Relaxed structures from a DFT study of these cases:
- HfCl4 adsorbed on a full inhibitor layer of 1,3-dimethylimidazol-2-ylidene (bound by IMe → C5H7N2* + ½ H2; 3.8 per nm²) on bare Ru(0001)
- the reaction HfCl4 → HfCl3* + Cl* at a full inhibitor layer of 1,3-dimethylimidazol-2-ylidene (bound by IMe → C5H7N2* + ½ H2; 3.8 per nm²) on bare Ru(0001)
- HfCl4 adsorbed on a full inhibitor layer of 1,3-dimethylimidazol-2-ylidene (bound by IMe → C5H7N2* + ½ H2; 3.8 per nm²), less one molecule per cell, on bare Ru(0001)

They can include metastable forms and reference structures, such as a clean host or a free molecule. Learned potentials proposed many of the starting structures, and made any amorphous part.

A slab (C30Cl4H42HfN12Ru100), relaxed in r2SCAN+rVV10 with the first 50 atoms held:
189
Lattice="13.485 0 0 -6.7425 11.6784 0 0 0 30" pbc="T T F"
Ru 0 1.557 6
Ru 2.697 1.557 6
Ru 5.394 1.557 6
Ru 8.091 1.557 6
Ru 10.788 1.557 6
Ru -1.349 3.893 6
Ru 1.348 3.893 6
Ru 4.045 3.893 6
Ru 6.742 3.893 6
Ru 9.439 3.893 6
Ru -2.697 6.229 6
Ru 0 6.229 6
Ru 2.697 6.229 6
Ru 5.394 6.229 6
Ru 8.091 6.229 6
Ru -4.046 8.564 6
Ru -1.349 8.564 6
Ru 1.348 8.564 6
Ru 4.045 8.564 6
Ru 6.742 8.564 6
Ru -5.394 10.9 6
Ru -2.697 10.9 6
Ru 0 10.9 6
Ru 2.697 10.9 6
Ru 5.394 10.9 6
Ru 1.348 0.779 8.126
Ru 4.045 0.779 8.126
Ru 6.742 0.779 8.126
Ru 9.439 0.779 8.126
Ru 12.136 0.779 8.126
Ru 0 3.114 8.126
Ru 2.697 3.114 8.126
Ru 5.394 3.114 8.126
Ru 8.091 3.114 8.126
Ru 10.788 3.114 8.126
Ru -1.349 5.45 8.126
Ru 1.348 5.45 8.126
Ru 4.045 5.45 8.126
Ru 6.742 5.45 8.126
Ru 9.439 5.45 8.126
Ru -2.697 7.786 8.126
Ru 0 7.786 8.126
Ru 2.697 7.786 8.126
Ru 5.394 7.786 8.126
Ru 8.091 7.786 8.126
Ru -4.046 10.121 8.126
Ru -1.349 10.121 8.126
Ru 1.348 10.121 8.126
Ru 4.045 10.121 8.126
Ru 6.742 10.121 8.126
Ru 8.097 1.548 10.234
Ru 2.697 1.553 10.245
Ru 5.398 1.554 10.245
Ru 10.788 1.56 10.23
Ru 1.342 3.902 10.233
Ru 4.049 3.899 10.246
Ru 6.731 3.892 10.239
Ru 9.455 3.901 10.247
Ru -2.688 6.229 10.237
Ru 2.695 6.215 10.247
Ru 5.394 6.22 10.231
Ru 8.092 6.228 10.249
Ru 4.039 8.538 10.243
Ru -4.049 8.571 10.233
Ru -1.358 8.578 10.244
Ru 6.751 8.562 10.242
Ru -5.381 10.902 10.245
Ru -2.686 10.893 10.242
Ru 5.388 10.896 10.246
Ru 0 1.564 10.254
Ru -1.33 3.877 10.251
Ru -0.002 6.204 10.252
Ru 1.341 8.56 10.274
Ru 0.013 10.903 10.274
Ru 2.681 10.899 10.254
Ru 12.174 0.714 12.295
Ru 1.408 0.797 12.258
Ru 4.043 0.805 12.271
Ru 9.464 0.772 12.332
Ru 2.714 3.122 12.266
Ru 5.369 3.121 12.267
Ru 8.12 3.15 12.26
Ru 10.778 3.084 12.267
Ru 1.341 5.423 12.293
Ru 6.754 5.426 12.27
Ru 9.429 5.432 12.276
Ru 2.697 7.731 12.271
Ru 8.126 7.746 12.309
Ru -2.638 7.794 12.297
Ru -0.041 7.784 12.3
Ru 5.389 7.805 12.309
Ru 4.045 10.092 12.261
Ru 6.756 10.116 12.264
Ru 6.746 0.879 12.379
Ru -1.387 5.357 12.402
Ru -4.062 10.109 12.416
Ru 1.415 10.053 12.418
Ru -1.302 10.217 12.391
Ru 0.041 3.041 12.479
Ru 4.078 5.454 12.454
C -1.708 7.763 14.189
H -0.588 7.938 14.204
C 12.788 0.132 14.252
H 6.822 11.008 14.317
C 9.564 0.646 14.433
C 6.537 1.133 14.411
H 11.169 2.753 14.43
C -1.956 5.355 14.399
H 1.473 7.272 14.432
C 8.364 7.474 14.393
C 5.145 8.095 14.401
C -4.391 9.876 14.438
C 2.022 9.942 14.441
C 0.147 2.505 14.467
H 8.116 3.457 14.497
C 4.353 5.715 14.467
C -1.075 10.49 14.526
H 1.281 4.91 14.635
H 9.164 6.768 14.645
H 4.354 8.818 14.645
H 3.807 0.504 14.677
H 2.911 3.388 14.694
H 10.547 0.937 14.782
H 6.492 4.078 14.79
H 7.449 7.07 14.836
H -2.102 8.585 14.772
H 5.205 11.401 14.823
H 8.847 1.338 14.864
H 6.06 8.486 14.853
H -0.379 9.735 14.885
H 2.184 1.106 14.97
N -0.182 1.277 15.01
H 4.547 2.838 15.019
N -1.941 6.589 14.975
H -2.044 10.293 14.98
N 6.113 0.06 15.122
N 4.818 6.847 15.089
N -4.828 8.739 15.067
N 2.572 11.033 15.051
C 7.267 3.426 15.202
C 2.959 0.453 15.365
N 6.797 2.077 15.39
C 10.848 3.154 15.398
C 3.743 3.469 15.401
H 9.779 3.011 15.513
N -2.317 4.547 15.451
N 4.159 4.843 15.518
C 1.547 7.639 15.464
N 1.992 9.012 15.471
N -4.243 10.769 15.479
N 0.505 3.236 15.584
C 0.892 4.625 15.621
H 0.045 5.262 15.867
H 0.569 7.551 15.948
H 2.271 7.033 16.009
H 11.373 2.617 16.189
H 7.608 3.821 16.162
C -2.261 6.566 16.31
H 3.274 0.793 16.351
C -0.031 1.261 16.377
H 3.428 3.116 16.385
H 1.667 4.759 16.374
C -4.94 8.92 16.428
C 2.855 10.809 16.377
C 6.115 0.296 16.476
C 4.915 6.679 16.451
C 6.543 1.568 16.648
C -2.505 5.266 16.612
C 2.491 9.536 16.642
C 0.398 2.493 16.742
C 4.506 5.416 16.725
C -4.574 10.197 16.69
H -2.324 7.465 16.898
H 13.252 0.375 16.955
H 3.281 11.577 17
H 5.254 7.472 17.095
H 8.227 8.122 17.078
H -0.92 11.221 17.185
H 6.693 2.155 17.538
H 10.674 4.793 17.528
H 2.548 8.945 17.54
H -4.514 10.747 17.614
H 0.623 2.915 17.708
H 4.432 4.878 17.655
Cl -0.823 9.005 18.731
Cl 1.495 6.012 18.959
Hf -0.282 7.116 19.969
Cl -2.125 5.727 20.207
Cl 0.398 7.798 22.069

A slab (C30Cl4H42HfN12Ru100), relaxed in r2SCAN+rVV10 with the first 50 atoms held:
189
Lattice="13.485 0 0 -6.7425 11.6784 0 0 0 30" pbc="T T F"
Ru 0 1.557 6
Ru 2.697 1.557 6
Ru 5.394 1.557 6
Ru 8.091 1.557 6
Ru 10.788 1.557 6
Ru -1.349 3.893 6
Ru 1.348 3.893 6
Ru 4.045 3.893 6
Ru 6.742 3.893 6
Ru 9.439 3.893 6
Ru -2.697 6.229 6
Ru 0 6.229 6
Ru 2.697 6.229 6
Ru 5.394 6.229 6
Ru 8.091 6.229 6
Ru -4.046 8.564 6
Ru -1.349 8.564 6
Ru 1.348 8.564 6
Ru 4.045 8.564 6
Ru 6.742 8.564 6
Ru -5.394 10.9 6
Ru -2.697 10.9 6
Ru 0 10.9 6
Ru 2.697 10.9 6
Ru 5.394 10.9 6
Ru 1.348 0.779 8.126
Ru 4.045 0.779 8.126
Ru 6.742 0.779 8.126
Ru 9.439 0.779 8.126
Ru 12.136 0.779 8.126
Ru 0 3.114 8.126
Ru 2.697 3.114 8.126
Ru 5.394 3.114 8.126
Ru 8.091 3.114 8.126
Ru 10.788 3.114 8.126
Ru -1.349 5.45 8.126
Ru 1.348 5.45 8.126
Ru 4.045 5.45 8.126
Ru 6.742 5.45 8.126
Ru 9.439 5.45 8.126
Ru -2.697 7.786 8.126
Ru 0 7.786 8.126
Ru 2.697 7.786 8.126
Ru 5.394 7.786 8.126
Ru 8.091 7.786 8.126
Ru -4.046 10.121 8.126
Ru -1.349 10.121 8.126
Ru 1.348 10.121 8.126
Ru 4.045 10.121 8.126
Ru 6.742 10.121 8.126
Ru 8.096 1.549 10.234
Ru 2.697 1.553 10.245
Ru 5.398 1.554 10.245
Ru 10.787 1.561 10.228
Ru 1.341 3.903 10.234
Ru 4.049 3.899 10.245
Ru 6.731 3.892 10.238
Ru 9.456 3.901 10.247
Ru -2.687 6.229 10.238
Ru 2.694 6.214 10.247
Ru 5.394 6.221 10.232
Ru 8.091 6.228 10.248
Ru 4.039 8.538 10.242
Ru -4.049 8.572 10.233
Ru -1.358 8.578 10.244
Ru 6.751 8.562 10.241
Ru -5.381 10.902 10.245
Ru -2.687 10.893 10.242
Ru 5.388 10.897 10.244
Ru 0 1.565 10.254
Ru -1.33 3.877 10.252
Ru -0.002 6.204 10.253
Ru 1.34 8.56 10.274
Ru 0.013 10.904 10.274
Ru 2.68 10.899 10.254
Ru 12.172 0.714 12.291
Ru 1.407 0.797 12.258
Ru 4.042 0.804 12.271
Ru 9.464 0.774 12.33
Ru 2.712 3.122 12.266
Ru 5.368 3.121 12.267
Ru 8.12 3.15 12.26
Ru 10.777 3.085 12.267
Ru 1.34 5.422 12.294
Ru 6.754 5.426 12.27
Ru 9.428 5.432 12.274
Ru 2.696 7.731 12.27
Ru 8.123 7.746 12.306
Ru -2.639 7.795 12.296
Ru -0.042 7.784 12.3
Ru 5.388 7.805 12.309
Ru 4.043 10.092 12.26
Ru 6.754 10.117 12.264
Ru 6.745 0.879 12.379
Ru -1.385 5.354 12.415
Ru -4.063 10.108 12.416
Ru 1.414 10.053 12.417
Ru -1.302 10.218 12.392
Ru 0.04 3.039 12.486
Ru 4.076 5.452 12.455
C 12.782 0.119 14.241
C -1.714 7.767 14.188
H -0.591 7.926 14.207
H 6.813 10.991 14.306
C 9.57 0.647 14.43
C 6.541 1.134 14.412
H 11.137 2.766 14.445
C -1.955 5.359 14.412
H 1.528 7.258 14.416
C 8.351 7.475 14.389
C 5.147 8.091 14.402
C -4.392 9.873 14.438
C 2.034 9.941 14.434
C 0.144 2.493 14.471
H 8.135 3.452 14.506
C 4.354 5.712 14.468
C -1.071 10.492 14.528
H 9.15 6.766 14.638
H 4.353 8.811 14.643
H 3.805 0.495 14.667
H 2.907 3.385 14.698
H 1.293 4.9 14.678
H 10.551 0.944 14.78
H 6.507 4.076 14.776
H 7.437 7.07 14.833
H -2.1 8.595 14.767
H 5.198 11.39 14.811
H 8.848 1.332 14.862
H 6.059 8.485 14.856
H -0.373 9.736 14.885
H 2.19 1.106 14.985
N -0.183 1.259 15.003
H 4.547 2.837 15.009
N -1.968 6.599 14.976
H -2.039 10.293 14.984
N 2.59 11.03 15.043
N 6.116 0.062 15.124
N 4.823 6.842 15.09
N -4.838 8.738 15.066
C 7.277 3.426 15.2
C 2.966 0.446 15.367
N 6.803 2.079 15.39
C 10.849 3.158 15.426
C 3.744 3.465 15.399
C 1.575 7.631 15.448
N -2.361 4.562 15.46
N 4.158 4.839 15.518
N 2.022 9.005 15.46
N -4.242 10.765 15.48
H 9.79 2.982 15.59
N 0.507 3.212 15.597
C 0.883 4.604 15.652
H 0.025 5.233 15.879
H 0.585 7.545 15.903
H 2.286 7.028 16.014
H 11.423 2.638 16.194
H 7.608 3.826 16.162
C -2.379 6.596 16.284
H 3.297 0.781 16.35
C -0.025 1.226 16.368
H 3.436 3.106 16.383
H 1.637 4.739 16.428
C -4.956 8.92 16.426
C 2.9 10.797 16.361
C 6.116 0.3 16.478
C 4.923 6.671 16.452
C 6.546 1.571 16.649
C -2.634 5.299 16.591
C 2.546 9.521 16.623
C 0.408 2.452 16.745
C 4.511 5.409 16.726
C -4.58 10.194 16.69
H -2.531 7.511 16.831
H 13.265 0.333 16.936
H 3.338 11.561 16.981
H 5.271 7.46 17.095
H 8.205 8.125 17.076
H -0.926 11.227 17.187
H 6.696 2.159 17.538
H 10.472 4.838 17.487
H 2.623 8.927 17.517
H -4.523 10.743 17.614
H 0.637 2.859 17.715
H 4.443 4.868 17.654
Cl -0.397 8.832 18.398
Cl 0.106 5.139 19.275
Cl -3.418 6.801 19.623
Hf -1.109 7.066 19.726
Cl -0.63 7.647 21.907

A slab (C30H42N12Ru100), relaxed in r2SCAN+rVV10 with the first 50 atoms held:
184
Lattice="13.485 0 0 -6.7425 11.6784 0 0 0 25" pbc="T T F"
Ru 0 1.557 6
Ru 2.697 1.557 6
Ru 5.394 1.557 6
Ru 8.091 1.557 6
Ru 10.788 1.557 6
Ru -1.349 3.893 6
Ru 1.348 3.893 6
Ru 4.045 3.893 6
Ru 6.742 3.893 6
Ru 9.439 3.893 6
Ru -2.697 6.229 6
Ru 0 6.229 6
Ru 2.697 6.229 6
Ru 5.394 6.229 6
Ru 8.091 6.229 6
Ru -4.046 8.564 6
Ru -1.349 8.564 6
Ru 1.348 8.564 6
Ru 4.045 8.564 6
Ru 6.742 8.564 6
Ru -5.394 10.9 6
Ru -2.697 10.9 6
Ru 0 10.9 6
Ru 2.697 10.9 6
Ru 5.394 10.9 6
Ru 1.348 0.779 8.126
Ru 4.045 0.779 8.126
Ru 6.742 0.779 8.126
Ru 9.439 0.779 8.126
Ru 12.136 0.779 8.126
Ru 0 3.114 8.126
Ru 2.697 3.114 8.126
Ru 5.394 3.114 8.126
Ru 8.091 3.114 8.126
Ru 10.788 3.114 8.126
Ru -1.349 5.45 8.126
Ru 1.348 5.45 8.126
Ru 4.045 5.45 8.126
Ru 6.742 5.45 8.126
Ru 9.439 5.45 8.126
Ru -2.697 7.786 8.126
Ru 0 7.786 8.126
Ru 2.697 7.786 8.126
Ru 5.394 7.786 8.126
Ru 8.091 7.786 8.126
Ru -4.046 10.121 8.126
Ru -1.349 10.121 8.126
Ru 1.348 10.121 8.126
Ru 4.045 10.121 8.126
Ru 6.742 10.121 8.126
Ru 8.096 1.548 10.235
Ru 2.697 1.553 10.245
Ru 5.398 1.553 10.244
Ru 10.788 1.56 10.23
Ru 1.342 3.903 10.233
Ru 4.049 3.899 10.246
Ru 6.731 3.892 10.238
Ru 9.456 3.9 10.247
Ru -2.688 6.228 10.237
Ru 2.695 6.214 10.247
Ru 5.393 6.22 10.232
Ru 8.091 6.228 10.248
Ru 4.039 8.538 10.242
Ru -4.049 8.571 10.233
Ru -1.357 8.578 10.243
Ru 6.751 8.561 10.242
Ru -5.381 10.902 10.244
Ru -2.686 10.893 10.241
Ru 5.388 10.897 10.245
Ru 0 1.565 10.255
Ru -1.33 3.877 10.251
Ru -0.002 6.203 10.253
Ru 1.341 8.56 10.274
Ru 0.014 10.904 10.276
Ru 2.681 10.898 10.253
Ru 12.174 0.715 12.295
Ru 1.408 0.796 12.257
Ru 4.042 0.805 12.27
Ru 9.464 0.774 12.331
Ru 2.713 3.122 12.265
Ru 5.37 3.121 12.266
Ru 8.119 3.149 12.26
Ru 10.778 3.085 12.267
Ru 1.34 5.423 12.294
Ru 6.754 5.425 12.27
Ru 9.427 5.43 12.275
Ru 2.697 7.73 12.27
Ru 8.125 7.745 12.309
Ru -2.639 7.791 12.296
Ru -0.041 7.783 12.299
Ru 5.388 7.805 12.309
Ru 4.045 10.092 12.259
Ru 6.755 10.115 12.263
Ru 6.744 0.879 12.384
Ru -1.388 5.355 12.409
Ru -4.062 10.109 12.417
Ru 1.416 10.053 12.421
Ru -1.302 10.216 12.39
Ru 0.043 3.042 12.487
Ru 4.077 5.452 12.458
C -1.708 7.763 14.186
H -0.589 7.942 14.202
C 12.785 0.136 14.252
H 6.821 11.014 14.314
C 9.567 0.654 14.431
C 6.538 1.12 14.417
H 11.146 2.762 14.442
C -1.955 5.356 14.408
H 1.481 7.28 14.423
C 8.361 7.477 14.394
C 5.146 8.093 14.403
C -4.392 9.879 14.435
C 2.024 9.95 14.437
C 0.147 2.51 14.471
H 8.118 3.442 14.509
C 4.356 5.712 14.467
C -1.075 10.479 14.527
H 9.165 6.776 14.646
H 4.352 8.812 14.643
H 3.808 0.5 14.672
H 2.915 3.382 14.702
H 1.332 4.903 14.666
H 10.551 0.944 14.78
H 6.491 4.058 14.788
H 7.448 7.069 14.838
H -2.109 8.585 14.763
H 5.203 11.403 14.823
H 8.851 1.347 14.862
H 6.059 8.487 14.856
H -0.382 9.72 14.882
H 2.191 1.115 14.967
N -0.184 1.28 15.012
H 4.555 2.836 15.005
N -1.937 6.592 14.979
H -2.046 10.285 14.979
N 2.576 11.041 15.049
N 6.118 0.044 15.127
N 4.824 6.843 15.091
N -4.837 8.745 15.066
C 7.266 3.411 15.209
C 2.961 0.456 15.361
N 6.799 2.061 15.399
C 10.846 3.161 15.418
C 3.754 3.463 15.4
N -2.315 4.554 15.465
N 4.166 4.837 15.519
C 1.56 7.643 15.456
N 2.003 9.017 15.466
N -4.25 10.776 15.475
H 9.779 3.019 15.554
N 0.51 3.236 15.594
C 0.901 4.624 15.636
H 0.048 5.266 15.839
H 0.584 7.549 15.941
H 2.291 7.035 15.99
H 11.386 2.62 16.196
H 7.599 3.812 16.17
H 3.28 0.795 16.348
C -2.25 6.577 16.314
C -0.03 1.257 16.377
H 3.45 3.103 16.386
H 1.649 4.758 16.419
C -4.965 8.932 16.423
C 2.872 10.813 16.37
C 6.126 0.274 16.482
C 4.929 6.671 16.451
C -2.497 5.28 16.624
C 2.513 9.538 16.635
C 6.551 1.547 16.657
C 0.404 2.485 16.747
C 4.521 5.408 16.725
C -4.598 10.21 16.685
H -2.299 7.479 16.901
H 13.255 0.367 16.95
H 3.308 11.578 16.99
H 5.276 7.463 17.093
H 8.188 8.139 17.071
H -0.907 11.194 17.188
H 6.705 2.132 17.548
H 10.682 4.809 17.542
H 2.589 8.943 17.528
H -4.554 10.767 17.605
H 0.634 2.898 17.715
H 4.464 4.862 17.652

A slab (C30Cl4H42HfN12Ru100), relaxed in r2SCAN+rVV10 with the first 50 atoms held:
189
Lattice="13.485 0 0 -6.7425 11.6784 0 0 0 30" pbc="T T F"
Ru 0 1.557 6
Ru 2.697 1.557 6
Ru 5.394 1.557 6
Ru 8.091 1.557 6
Ru 10.788 1.557 6
Ru -1.349 3.893 6
Ru 1.348 3.893 6
Ru 4.045 3.893 6
Ru 6.742 3.893 6
Ru 9.439 3.893 6
Ru -2.697 6.229 6
Ru 0 6.229 6
Ru 2.697 6.229 6
Ru 5.394 6.229 6
Ru 8.091 6.229 6
Ru -4.046 8.564 6
Ru -1.349 8.564 6
Ru 1.348 8.564 6
Ru 4.045 8.564 6
Ru 6.742 8.564 6
Ru -5.394 10.9 6
Ru -2.697 10.9 6
Ru 0 10.9 6
Ru 2.697 10.9 6
Ru 5.394 10.9 6
Ru 1.348 0.779 8.126
Ru 4.045 0.779 8.126
Ru 6.742 0.779 8.126
Ru 9.439 0.779 8.126
Ru 12.136 0.779 8.126
Ru 0 3.114 8.126
Ru 2.697 3.114 8.126
Ru 5.394 3.114 8.126
Ru 8.091 3.114 8.126
Ru 10.788 3.114 8.126
Ru -1.349 5.45 8.126
Ru 1.348 5.45 8.126
Ru 4.045 5.45 8.126
Ru 6.742 5.45 8.126
Ru 9.439 5.45 8.126
Ru -2.697 7.786 8.126
Ru 0 7.786 8.126
Ru 2.697 7.786 8.126
Ru 5.394 7.786 8.126
Ru 8.091 7.786 8.126
Ru -4.046 10.121 8.126
Ru -1.349 10.121 8.126
Ru 1.348 10.121 8.126
Ru 4.045 10.121 8.126
Ru 6.742 10.121 8.126
Ru 2.694 1.556 10.248
Ru 10.783 1.553 10.226
Ru -1.328 3.877 10.25
Ru 1.344 3.901 10.235
Ru 4.051 3.899 10.249
Ru 6.728 3.883 10.242
Ru 9.455 3.885 10.229
Ru -2.673 6.235 10.232
Ru 0.003 6.199 10.246
Ru 8.093 6.244 10.229
Ru 4.043 8.539 10.242
Ru -4.044 8.575 10.228
Ru -1.359 8.575 10.234
Ru 6.751 8.562 10.242
Ru -5.382 10.906 10.244
Ru -2.687 10.901 10.235
Ru 5.385 10.898 10.245
Ru 8.088 1.539 10.266
Ru -0.003 1.565 10.254
Ru 5.4 1.557 10.265
Ru 2.698 6.212 10.251
Ru 5.389 6.222 10.253
Ru 1.341 8.558 10.271
Ru 0.014 10.917 10.278
Ru 2.682 10.896 10.259
Ru 9.445 5.458 12.227
Ru 12.162 0.714 12.292
Ru 1.393 0.8 12.258
Ru 4.041 0.805 12.275
Ru 9.445 0.753 12.332
Ru 2.712 3.131 12.274
Ru 5.358 3.124 12.286
Ru 8.119 3.135 12.274
Ru 10.805 3.057 12.259
Ru 1.338 5.423 12.293
Ru 6.769 5.449 12.279
Ru 2.693 7.73 12.27
Ru -2.649 7.781 12.29
Ru -0.041 7.773 12.28
Ru 5.383 7.82 12.302
Ru 8.127 7.8 12.312
Ru 4.04 10.082 12.27
Ru 6.751 10.125 12.262
Ru -1.301 10.177 12.339
Ru -1.375 5.348 12.38
Ru 4.081 5.472 12.448
Ru 1.402 10.048 12.402
Ru -4.059 10.147 12.389
Ru 6.695 0.876 12.457
Ru 0.034 3.041 12.486
C 12.746 0.121 14.249
Cl 8.258 4.761 14.156
C -1.844 7.655 14.217
H -0.736 7.817 14.222
H 6.737 10.962 14.338
C 9.439 0.636 14.433
H 11.167 2.63 14.36
C -1.996 5.249 14.38
H 1.334 7.298 14.418
C 8.291 7.738 14.419
C 5.064 8.189 14.369
C 1.925 9.935 14.443
C -4.406 10.094 14.429
C -1.097 10.263 14.435
C 0.105 2.496 14.48
C 4.258 5.841 14.479
H 3.884 0.652 14.61
C 6.348 0.95 14.578
H 2.662 3.559 14.609
H 4.291 8.963 14.559
H 0.984 4.991 14.675
H 9.118 7.089 14.7
H 10.412 0.927 14.805
H 8.699 1.336 14.82
H 6.261 3.657 14.832
H -2.261 8.454 14.817
H 5.967 8.581 14.844
H -0.488 9.449 14.803
H -2.116 10.121 14.788
H 5.134 11.437 14.808
H 4.296 3.017 14.938
H 7.393 7.306 14.863
N -0.187 1.251 15.004
H 2.311 1.35 15.006
N -2.061 6.465 14.967
N 4.682 6.982 15.06
N -4.948 9.017 15.061
N 2.438 11.035 15.06
N -0.634 11.422 15.141
C 3.068 0.643 15.34
H 9.699 2.958 15.325
C 10.782 3.039 15.305
C 3.493 3.647 15.327
N -2.326 4.41 15.41
N 3.888 5.012 15.489
C 1.41 7.646 15.455
N 1.837 9.024 15.478
N -4.213 10.993 15.452
N 0.402 3.232 15.607
N 6.403 1.773 15.688
C 0.71 4.64 15.675
C 6.51 3.201 15.786
H 0.44 7.536 15.947
H -0.147 5.203 16.035
H 2.151 7.04 15.973
H 11.214 2.465 16.125
H 7.507 3.494 16.102
H 3.466 0.942 16.309
H 3.176 3.261 16.298
C -2.38 6.409 16.302
C -0.07 1.232 16.375
H 1.536 4.79 16.364
C -5.088 9.226 16.415
C 2.651 10.836 16.401
H 5.796 3.537 16.54
C 4.584 6.966 16.51
C -0.673 11.457 16.513
C -2.556 5.097 16.581
C 2.272 9.568 16.668
C -4.622 10.473 16.662
C 0.302 2.475 16.756
C 3.939 5.629 16.809
H 13.224 0.338 16.943
C 6.258 1.066 16.863
H -2.495 7.293 16.906
H 4.113 7.884 16.871
H 3.033 11.615 17.038
H 7.999 8.465 17.064
H -0.859 10.572 17.097
H 2.964 5.587 17.326
H 10.604 4.596 17.476
Cl 7.9 5.85 17.633
H 2.27 9.003 17.584
H -4.543 11.037 17.576
H 0.5 2.893 17.729
H 6.27 1.566 17.817
Hf 5.606 5.895 18.198
Cl 5.261 3.738 19.225
Cl 4.952 7.469 19.813

A slab (C30Cl4H42HfN12Ru100), relaxed in r2SCAN+rVV10 with the first 50 atoms held:
189
Lattice="13.485 0 0 -6.7425 11.6784 0 0 0 30" pbc="T T F"
Ru 0 1.557 6
Ru 2.697 1.557 6
Ru 5.394 1.557 6
Ru 8.091 1.557 6
Ru 10.788 1.557 6
Ru -1.349 3.893 6
Ru 1.348 3.893 6
Ru 4.045 3.893 6
Ru 6.742 3.893 6
Ru 9.439 3.893 6
Ru -2.697 6.229 6
Ru 0 6.229 6
Ru 2.697 6.229 6
Ru 5.394 6.229 6
Ru 8.091 6.229 6
Ru -4.046 8.564 6
Ru -1.349 8.564 6
Ru 1.348 8.564 6
Ru 4.045 8.564 6
Ru 6.742 8.564 6
Ru -5.394 10.9 6
Ru -2.697 10.9 6
Ru 0 10.9 6
Ru 2.697 10.9 6
Ru 5.394 10.9 6
Ru 1.348 0.779 8.126
Ru 4.045 0.779 8.126
Ru 6.742 0.779 8.126
Ru 9.439 0.779 8.126
Ru 12.136 0.779 8.126
Ru 0 3.114 8.126
Ru 2.697 3.114 8.126
Ru 5.394 3.114 8.126
Ru 8.091 3.114 8.126
Ru 10.788 3.114 8.126
Ru -1.349 5.45 8.126
Ru 1.348 5.45 8.126
Ru 4.045 5.45 8.126
Ru 6.742 5.45 8.126
Ru 9.439 5.45 8.126
Ru -2.697 7.786 8.126
Ru 0 7.786 8.126
Ru 2.697 7.786 8.126
Ru 5.394 7.786 8.126
Ru 8.091 7.786 8.126
Ru -4.046 10.121 8.126
Ru -1.349 10.121 8.126
Ru 1.348 10.121 8.126
Ru 4.045 10.121 8.126
Ru 6.742 10.121 8.126
Ru 2.694 1.557 10.248
Ru 10.783 1.554 10.226
Ru 1.343 3.901 10.235
Ru 4.05 3.899 10.249
Ru 6.728 3.883 10.242
Ru 9.454 3.886 10.229
Ru -2.673 6.235 10.233
Ru 0.002 6.2 10.247
Ru 8.093 6.243 10.229
Ru 4.042 8.54 10.242
Ru -4.045 8.576 10.227
Ru -1.357 8.576 10.235
Ru 6.752 8.561 10.242
Ru -5.382 10.906 10.244
Ru -2.688 10.901 10.235
Ru 5.385 10.899 10.246
Ru 8.088 1.54 10.267
Ru -0.003 1.565 10.255
Ru 5.4 1.557 10.266
Ru -1.329 3.877 10.251
Ru 2.698 6.212 10.25
Ru 5.389 6.222 10.252
Ru 1.34 8.558 10.272
Ru 0.014 10.917 10.277
Ru 2.682 10.896 10.258
Ru 9.445 5.458 12.227
Ru 12.161 0.715 12.292
Ru 1.392 0.8 12.258
Ru 4.04 0.805 12.275
Ru 9.444 0.753 12.332
Ru 2.711 3.131 12.274
Ru 5.358 3.124 12.286
Ru 8.117 3.135 12.274
Ru 10.805 3.058 12.259
Ru 1.335 5.424 12.292
Ru 6.768 5.449 12.279
Ru 2.692 7.73 12.27
Ru -2.651 7.781 12.289
Ru -0.041 7.772 12.28
Ru 5.382 7.82 12.301
Ru 8.127 7.8 12.312
Ru 4.039 10.083 12.27
Ru 6.75 10.126 12.262
Ru -1.302 10.179 12.339
Ru -1.377 5.349 12.382
Ru 4.081 5.472 12.446
Ru 1.401 10.047 12.402
Ru -4.059 10.147 12.389
Ru 6.695 0.876 12.457
Ru 0.034 3.042 12.483
C 12.746 0.123 14.249
Cl 8.257 4.761 14.156
C -1.856 7.658 14.221
H -0.752 7.828 14.238
H 6.737 10.963 14.338
C 9.438 0.637 14.432
H 11.165 2.633 14.356
C -2.002 5.253 14.382
H 1.319 7.306 14.414
C 8.286 7.739 14.42
C 5.063 8.188 14.367
C 1.923 9.937 14.442
C -4.409 10.094 14.429
C -1.099 10.265 14.435
C 0.103 2.499 14.48
C 4.257 5.84 14.477
H 3.886 0.65 14.613
C 6.347 0.952 14.577
H 2.655 3.563 14.603
H 4.285 8.958 14.557
H 0.951 5.001 14.672
H 9.111 7.089 14.701
H 10.413 0.927 14.802
H 8.699 1.337 14.819
H 6.256 3.659 14.831
H -2.286 8.456 14.814
H 5.964 8.584 14.844
H -0.491 9.45 14.804
H -2.118 10.124 14.789
H 5.134 11.439 14.808
H 4.287 3.018 14.938
H 7.387 7.308 14.862
N -0.188 1.253 15.003
H 2.313 1.35 14.999
N -2.071 6.467 14.971
N 4.685 6.979 15.059
N -4.951 9.018 15.062
N 2.438 11.036 15.059
N -0.634 11.424 15.14
C 3.067 0.643 15.339
H 9.697 2.955 15.323
C 10.778 3.039 15.302
C 3.484 3.649 15.324
N -2.333 4.411 15.41
N 3.881 5.013 15.488
C 1.406 7.65 15.453
N 1.836 9.026 15.477
N -4.216 10.994 15.452
N 0.396 3.236 15.606
N 6.404 1.775 15.687
C 0.699 4.644 15.676
C 6.504 3.205 15.785
H 2.15 7.039 15.961
H 0.439 7.539 15.954
H 11.214 2.464 16.121
H 7.499 3.502 16.105
H -0.154 5.201 16.056
H 3.46 0.945 16.309
H 3.163 3.264 16.293
H 1.538 4.797 16.348
C -2.392 6.409 16.305
C -0.071 1.234 16.374
C -5.089 9.227 16.415
C 2.653 10.836 16.4
H 5.787 3.537 16.538
C 4.583 6.966 16.508
C -0.672 11.458 16.512
C -2.566 5.096 16.581
C 2.273 9.568 16.666
C -4.622 10.473 16.662
C 0.298 2.479 16.755
C 3.934 5.63 16.806
H 13.226 0.34 16.942
C 6.259 1.067 16.862
H -2.511 7.291 16.91
H 4.113 7.887 16.865
H 3.036 11.615 17.036
H 7.998 8.466 17.065
H -0.857 10.574 17.097
H 2.958 5.595 17.323
H 10.594 4.593 17.475
H 2.273 9.003 17.583
H -4.542 11.037 17.576
H 0.495 2.897 17.729
Cl 7.898 5.859 17.653
H 6.272 1.567 17.817
Hf 5.599 5.888 18.198
Cl 5.26 3.728 19.219
Cl 4.902 7.45 19.807
